Relaxed crystal structures

CuFe2O4 (I41/amd), relaxed in HSE06:
{"group": "I4_1/amd", "origin": 2, "cell": {"a": 6.108, "c": 7.933}, "sites": [["Cu", "4a", 0, 0.75, 0.125], ["Fe", "8d", 0, 0, 0.5], ["O", "16h", 0, 0.4693, 0.2471]]}

Fe21Al9O40 (C2), relaxed in r2SCAN+U:
{"group": "I2", "cell": {"a": 13.155, "b": 8.324, "c": 13.135, "beta": 89.98}, "sites": [["Fe", "2a", 0, 0, 0], ["Al", "4c", 0.4027, -0.0014, 0.1982], ["Al", "4c", 0.8017, -0.0053, 0.4004], ["Al", "2b", 0.5, 0.2375, 0], ["Al", "4c", 0.8977, 0.2411, 0.197], ["Al", "4c", 0.298, 0.2437, 0.4033], ["Fe", "4c", 0.0487, 0.6181, 0.8984], ["Fe", "4c", 0.4509, 0.6149, 0.101], ["Fe", "4c", 0.8501, 0.6213, 0.2973], ["Fe", "4c", 0.2481, 0.6216, 0.4991], ["Fe", "4c", 0.6505, 0.6203, 0.7039], ["Fe", "4c", 0.1008, 0.3765, 0.0544], ["Fe", "4c", 0.4913, 0.3783, 0.2464], ["Fe", "4c", 0.9004, 0.3656, 0.4471], ["Fe", "4c", 0.3038, 0.3591, 0.656], ["Fe", "4c", 0.7013, 0.368, 0.8476], ["O", "4c", 0.947, 0.8715, 0.106], ["O", "4c", 0.3555, 0.8786, 0.2999], ["O", "4c", 0.749, 0.865, 0.4966], ["O", "4c", 0.148, 0.8742, 0.7003], ["O", "4c", 0.547, 0.8747, 0.9031], ["O", "4c", 0.108, 0.1292, 0.0511], ["O", "4c", 0.5011, 0.1237, 0.2491], ["O", "4c", 0.8986, 0.1237, 0.4486], ["O", "4c", 0.2958, 0.1199, 0.6484], ["O", "4c", 0.697, 0.1186, 0.8544], ["O", "4c", 0.2025, 0.1153, 0.8534], ["O", "4c", 0.6017, 0.1127, 0.0474], ["O", "4c", 0.9955, 0.1176, 0.2469], ["O", "4c", 0.3957, 0.1175, 0.4538], ["O", "4c", 0.8005, 0.121, 0.6476], ["O", "4c", 0.1516, 0.3636, 0.7006], ["O", "4c", 0.5464, 0.3614, 0.9003], ["O", "4c", 0.9506, 0.3616, 0.096], ["O", "4c", 0.3514, 0.3645, 0.3057], ["O", "4c", 0.7519, 0.3732, 0.4961]]}

Fe21Al8O40 (P1), relaxed in r2SCAN+U:
{"group": "P1", "cell": {"a": 13.175, "b": 8.339, "c": 10.218, "alpha": 65.85, "beta": 49.84, "gamma": 89.89}, "sites": [["Fe", "1a", 0, 0, 0], ["Fe", "1a", 0.1575, 0.7269, 0.7898], ["Fe", "1a", 0.8616, 0.5226, 0.1859], ["Fe", "1a", 0.3555, 0.5187, 0.1992], ["Fe", "1a", 0.6557, 0.7182, 0.7964], ["Fe", "1a", 0.5517, 0.3191, 0.5997], ["Fe", "1a", 0.4536, 0.9247, 0.3936], ["Fe", "1a", 0.7535, 0.1261, 0.9868], ["Fe", "1a", 0.2581, 0.1273, -0.0059], ["Fe", "1a", 0.9562, 0.9187, 0.398], ["Fe", "1a", 0.056, 0.3242, 0.5876], ["Fe", "1a", 0.0625, 0.3282, 0.0924], ["Fe", "1a", 0.9565, 0.4256, 0.8918], ["Fe", "1a", 0.2499, 0.1346, 0.4877], ["Fe", "1a", 0.759, 0.6206, 0.4947], ["Fe", "1a", 0.4518, 0.918, 0.9017], ["Fe", "1a", 0.5519, 0.8155, 0.0978], ["Fe", "1a", 0.6509, 0.7247, 0.2906], ["Fe", "1a", 0.3534, 0.0238, 0.698], ["Fe", "1a", 0.8586, 0.5168, 0.693], ["Fe", "1a", 0.1589, 0.2262, 0.288], ["Al", "1a", 0.2045, 0.8007, 0.3956], ["Al", "1a", 0.8008, 0.1905, 0.5915], ["Al", "1a", 0.4148, 0.6112, 0.7813], ["Al", "1a", 0.6056, 0.3894, 0.2001], ["Al", "1a", 0.5064, 0.2468, -0.0055], ["Al", "1a", 0.3028, 0.446, 0.598], ["Al", "1a", 0.9048, 0.8472, 0.7938], ["Al", "1a", 0.1076, 0.6459, 0.1937], ["O", "1a", 0.8443, 0.7547, 0.2098], ["O", "1a", 0.1609, 0.9764, 0.7867], ["O", "1a", 0.0556, 0.5788, 0.5994], ["O", "1a", 0.9519, 0.1687, 0.3916], ["O", "1a", 0.2616, 0.3933, 0.9789], ["O", "1a", 0.7545, 0.3636, 0.0021], ["O", "1a", 0.4517, 0.1668, 0.4003], ["O", "1a", 0.5615, 0.5737, 0.5867], ["O", "1a", 0.6516, 0.9666, 0.7906], ["O", "1a", 0.3511, 0.7799, 0.1921], ["O", "1a", 0.055, 0.078, 0.1027], ["O", "1a", 0.9487, 0.1828, 0.8913], ["O", "1a", 0.2618, 0.8825, 0.484], ["O", "1a", 0.7522, 0.3734, 0.492], ["O", "1a", 0.4634, 0.6812, 0.8849], ["O", "1a", 0.5605, 0.5668, 0.0921], ["O", "1a", 0.6544, 0.4696, 0.3005], ["O", "1a", 0.3658, 0.7864, 0.6804], ["O", "1a", 0.8446, 0.2595, 0.6992], ["O", "1a", 0.1493, 0.9695, 0.3027], ["O", "1a", 0.3557, 0.2754, 0.6921], ["O", "1a", 0.6464, 0.9575, 0.2705], ["O", "1a", 0.5551, 0.0715, 0.0932], ["O", "1a", 0.458, 0.1749, 0.8928], ["O", "1a", 0.7645, 0.8349, 0.516], ["O", "1a", 0.2555, 0.3665, 0.5014], ["O", "1a", 0.9498, 0.6709, 0.8989], ["O", "1a", 0.0535, 0.5719, 0.0994], ["O", "1a", 0.1554, 0.4721, 0.294], ["O", "1a", 0.8541, 0.7742, 0.6958], ["O", "1a", 0.4504, 0.6675, 0.4027], ["O", "1a", 0.5243, 0.0773, 0.6352], ["O", "1a", 0.6549, 0.4689, 0.7947], ["O", "1a", 0.3596, 0.2681, 0.1938], ["O", "1a", 0.8854, 0.3116, 0.1563], ["O", "1a", 0.1552, 0.4736, 0.7939], ["O", "1a", 0.055, 0.0647, 0.5994], ["O", "1a", 0.9585, 0.6743, 0.387], ["O", "1a", 0.2547, 0.8678, 0.9935], ["O", "1a", 0.7578, 0.8704, -0.0068]]}

Fe2VO4 (Imma), relaxed in r2SCAN+U:
{"group": "Imma", "cell": {"a": 6, "b": 5.943, "c": 8.533}, "sites": [["V", "4e", 0, 0.25, 0.8789], ["Fe", "4b", 0, 0, 0.5], ["Fe", "4c", 0.25, 0.25, 0.25], ["O", "8h", 0, 0.4876, 0.2491], ["O", "8i", 0.2524, 0.25, 0.0108]]}

Fe2GaO4 (P41), relaxed in r2SCAN+U:
{"group": "P4_1", "cell": {"a": 5.948, "c": 8.415}, "sites": [["Fe", "4a", 0.006, 0.2431, 0], ["Fe", "4a", 0.2396, 0.4943, 0.7566], ["Ga", "4a", 0.2538, 0.2601, 0.3782], ["O", "4a", 0.0002, 0.2601, 0.7491], ["O", "4a", 0.0087, 0.7417, 0.7573], ["O", "4a", 0.2525, 0.5147, 0.5112], ["O", "4a", 0.265, 0.4934, 0.9957]]}

Fe21Al9O40 (C2), relaxed in r2SCAN+U:
{"group": "I2", "cell": {"a": 13.293, "b": 8.221, "c": 13.253, "beta": 90.17}, "sites": [["Fe", "2a", 0, 0, 0], ["Fe", "4c", 0.4034, -0.0059, 0.1978], ["Fe", "4c", 0.8007, 0.0017, 0.4027], ["Al", "2b", 0.5, 0.2456, 0], ["Fe", "4c", 0.8973, 0.2382, 0.2034], ["Fe", "4c", 0.295, 0.2548, 0.3968], ["Fe", "4c", 0.0523, 0.6235, 0.8999], ["Al", "4c", 0.4496, 0.6235, 0.094], ["Al", "4c", 0.8545, 0.624, 0.3022], ["Fe", "4c", 0.2477, 0.6202, 0.4971], ["Fe", "4c", 0.6545, 0.6258, 0.7039], ["Fe", "4c", 0.1008, 0.375, 0.0517], ["Fe", "4c", 0.501, 0.3762, 0.2468], ["Al", "4c", 0.9057, 0.374, 0.4492], ["Fe", "4c", 0.2923, 0.3744, 0.6522], ["Al", "4c", 0.6988, 0.3737, 0.8536], ["O", "4c", 0.9437, 0.8766, 0.1067], ["O", "4c", 0.3382, 0.87, 0.3088], ["O", "4c", 0.7461, 0.868, 0.5152], ["O", "4c", 0.1451, 0.8554, 0.7059], ["O", "4c", 0.5459, 0.8576, 0.9159], ["O", "4c", 0.0996, 0.1274, 0.06], ["O", "4c", 0.5132, 0.1346, 0.2534], ["O", "4c", 0.9161, 0.1375, 0.4541], ["O", "4c", 0.3104, 0.1311, 0.6612], ["O", "4c", 0.7057, 0.1463, 0.8458], ["O", "4c", 0.2202, 0.1147, 0.8465], ["O", "4c", 0.5916, 0.1145, 0.0587], ["O", "4c", 0.0095, 0.1166, 0.2685], ["O", "4c", 0.4093, 0.1213, 0.4522], ["O", "4c", 0.8175, 0.1032, 0.6446], ["O", "4c", 0.1436, 0.393, 0.6848], ["O", "4c", 0.5551, 0.3789, 0.9045], ["O", "4c", 0.9522, 0.3807, 0.0917], ["O", "4c", 0.354, 0.3817, 0.2819], ["O", "4c", 0.7683, 0.3746, 0.4887]]}

Fe21Ga9O40 (C2), relaxed in r2SCAN+U:
{"group": "I2", "cell": {"a": 13.312, "b": 8.425, "c": 13.283, "beta": 89.86}, "sites": [["Fe", "2a", 0, 0, 0], ["Ga", "4c", 0.4023, 0.9986, 0.1987], ["Ga", "4c", 0.8014, 0.995, 0.3999], ["Ga", "2b", 0.5, 0.2376, 0], ["Ga", "4c", 0.8977, 0.2408, 0.1972], ["Ga", "4c", 0.2983, 0.2421, 0.4025], ["Fe", "4c", 0.0493, 0.6202, 0.899], ["Fe", "4c", 0.4509, 0.6154, 0.1009], ["Fe", "4c", 0.8504, 0.6196, 0.298], ["Fe", "4c", 0.2491, 0.6206, 0.4989], ["Fe", "4c", 0.6497, 0.6197, 0.7025], ["Fe", "4c", 0.1007, 0.3739, 0.0534], ["Fe", "4c", 0.493, 0.3766, 0.2474], ["Fe", "4c", 0.9004, 0.3662, 0.4474], ["Fe", "4c", 0.3042, 0.361, 0.6538], ["Fe", "4c", 0.7009, 0.3682, 0.848], ["O", "4c", 0.9469, 0.8727, 0.105], ["O", "4c", 0.3541, 0.8739, 0.3033], ["O", "4c", 0.7467, 0.8607, 0.4987], ["O", "4c", 0.147, 0.8712, 0.7045], ["O", "4c", 0.546, 0.8715, 0.9057], ["O", "4c", 0.1071, 0.1283, 0.05], ["O", "4c", 0.5033, 0.128, 0.2511], ["O", "4c", 0.9009, 0.1272, 0.4502], ["O", "4c", 0.2988, 0.1251, 0.6494], ["O", "4c", 0.7005, 0.1215, 0.8556], ["O", "4c", 0.2049, 0.1111, 0.8548], ["O", "4c", 0.6047, 0.1092, 0.0482], ["O", "4c", 0.9981, 0.1133, 0.2484], ["O", "4c", 0.3986, 0.1121, 0.4546], ["O", "4c", 0.8031, 0.1165, 0.6497], ["O", "4c", 0.153, 0.3663, 0.6973], ["O", "4c", 0.5472, 0.3648, 0.8968], ["O", "4c", 0.9523, 0.3657, 0.0936], ["O", "4c", 0.3535, 0.3676, 0.3026], ["O", "4c", 0.7528, 0.376, 0.4938]]}
